Relaxed structures from a DFT study of interstitial H in amorphous In-Ga oxide (In:Ga = 1:2)

They can include metastable forms and reference structures, such as a clean host or a free molecule. Learned potentials proposed many of the starting structures, and made any amorphous part.

A periodic cell (Ga48HIn24O108, charge -1), relaxed in HSE06:
181
Lattice="13.1035 0 0 0 13.1035 0 0 0 13.1035" pbc="T T T"
O 5.564 1.197 0.034
O 3.199 9.982 0.03
In 9.295 10.362 0.208
Ga 4.463 6.121 0.281
O 0.713 8.303 0.419
O 0.645 11.195 0.804
O 6.605 6.387 0.898
O 10.895 0.624 0.994
O 8.622 8.585 1.036
Ga 3.221 1.272 1.064
O 5.977 9.369 1.065
O 6.134 3.514 1.246
O 3.609 7.737 1.196
O 8.671 2.569 1.273
O 9.817 5.966 1.258
In 8.01 4.705 1.489
Ga 11.717 5.278 1.46
O 11.098 10.033 1.5
In 6.902 1.533 1.616
Ga 0.369 3.049 1.554
O 11.568 3.349 1.621
Ga 4.213 9.464 1.573
O 9.038 11.718 1.721
Ga 7.013 7.982 1.768
O 1.627 1.812 2.009
O 4.164 5.374 1.962
Ga 10.273 2.113 2.058
In 10.303 8.016 2.09
Ga 0.527 7.889 2.24
O 0.39 4.744 2.274
O 12.049 6.932 2.321
In 10.983 12.018 2.346
O 4.093 0.931 2.597
O 6.757 12.805 2.551
Ga 5.132 3.957 2.773
In 1.245 11.118 2.812
O 3.202 10.226 2.887
Ga 3.53 6.784 2.997
O 1.716 6.865 3.16
O 0.208 9.362 3.297
Ga 8.085 11.815 3.29
O 4.753 8.217 3.413
O 12.665 12.394 3.354
O 8.896 4.212 3.455
O 7.559 7.656 3.46
Ga 2.738 1.587 3.729
O 6.426 2.235 3.695
O 3.627 3.324 3.681
O 6.277 4.936 3.894
H 9.402 4.915 3.925
O 2.048 12.677 3.929
Ga 0.591 5.496 3.987
In 5.523 0.323 4.092
O 10.116 8.707 4.064
O 7.484 10.341 4.218
O 9.687 12.344 4.212
Ga 4.164 9.631 4.491
In 10.311 1.414 4.677
In 6.011 6.875 4.696
Ga 0.31 0.121 4.832
O 1.227 1.81 4.793
O 4.004 6.178 4.771
Ga 8.404 8.777 4.815
O 4.873 11.392 4.796
In 7.479 3.532 4.929
O 12.379 4.118 4.885
In 12.007 8.911 4.891
O 12.863 6.841 5.033
Ga 3.59 4.437 5.165
O 3.921 0.924 5.335
O 1.751 4.675 5.275
O 10.053 5.826 5.271
O 7.113 12.76 5.405
Ga 0.657 3.245 5.723
O 2.757 9.876 5.699
O 11.6 10.845 5.706
Ga 6.466 10.963 5.74
In 2.981 12.059 5.704
O 5.588 9.064 5.815
O 12.027 0.961 5.872
Ga 9.901 11.425 5.854
O 7.649 7.459 6.023
O 8.808 2.12 6.068
Ga 11.463 5.098 6.138
O 0.931 12.26 6.306
O 4.68 3.628 6.354
O 8.867 9.966 6.392
Ga 8.818 6.115 6.537
O 7.572 4.727 6.707
Ga 0.47 7.167 6.723
Ga 4.572 1.863 6.784
O 12.851 8.826 6.804
Ga 7.827 0.583 6.89
O 9.415 12.637 7.106
O 2.227 7.463 7.219
O 5.259 6.508 7.374
Ga 2.706 9.276 7.407
In 12.894 10.875 7.362
O 6.112 1.197 7.522
O 0.481 2.846 7.504
O 10.692 4.013 7.478
O 12.677 5.761 7.471
Ga 5.878 8.335 7.476
Ga 12.696 1.235 7.643
O 6.612 11.046 7.602
O 3.599 11.979 7.647
Ga 3.477 6.317 7.925
Ga 9.662 2.593 8.033
O 3.287 1.664 8.132
O 2.602 4.731 8.083
Ga 6.403 5.125 8.084
O 9.705 6.374 8.106
Ga 8.322 10.162 8.203
O 4.271 8.988 8.384
O 11.113 1.463 8.505
O 1.481 10.12 8.501
O 8.408 1.332 8.641
O 7.236 8.683 8.624
O 0.725 0.12 8.749
Ga 2.643 0.047 8.761
In 0.593 4.538 8.837
O 5.659 3.724 8.912
In 5.107 11.323 9.027
O 11.67 11.35 8.999
Ga 10.493 5.004 9.17
O 9.815 9.156 9.159
In 10.148 12.923 9.249
In 3.677 3.343 9.272
O 7.156 6 9.518
O 8.673 11.453 9.504
In 6.567 1.886 9.56
O 9.222 3.713 9.601
In 8.715 7.46 9.571
O 3.717 6.614 9.74
O 12.044 4.174 10.05
Ga 11.019 10.054 10.147
O 3.537 12.273 10.139
O 0.731 6.337 10.163
Ga 1.175 9.795 10.248
Ga 4.212 8.381 10.315
O 6.24 12.862 10.334
Ga 0.417 0.014 10.623
O 2.16 4.032 10.598
O 5.262 9.907 10.591
O 4.657 2.152 10.741
O 10.351 6.318 10.656
Ga 2.382 5.915 10.83
O 12.623 9.074 10.751
O 1.786 1.176 10.924
O 2.443 8.685 10.971
Ga 7.83 12.177 10.965
O 11.827 0.317 11.054
O 1.056 11.391 11.227
O 9.162 0.284 11.291
O 7.14 2.755 11.418
Ga 8.824 3.417 11.392
In 12.268 6.95 11.356
In 6.671 5.947 11.517
In 4.516 0.236 11.581
O 8.068 7.662 11.633
Ga 11.99 3.716 11.848
O 5.168 7.539 11.824
Ga 1.963 2.688 11.883
O 10.771 10.698 11.866
O 10.441 2.722 12.04
O 5.073 4.808 12.134
In 6.48 9.177 12.101
O 7.636 10.868 12.204
Ga 10.606 0.838 12.29
O 8.46 5.012 12.338
Ga 5.381 2.977 12.426
O 2.698 6.341 12.53
Ga 9.547 6.676 12.491
O 0.347 2.947 12.744
O 12.063 5.327 12.728
O 10.971 7.92 12.748
Ga 2.096 11.417 12.805
Ga 2.454 8.205 12.85
In 12.367 9.806 12.963
O 3.366 2.726 13.054
O 3.12 12.873 13.102
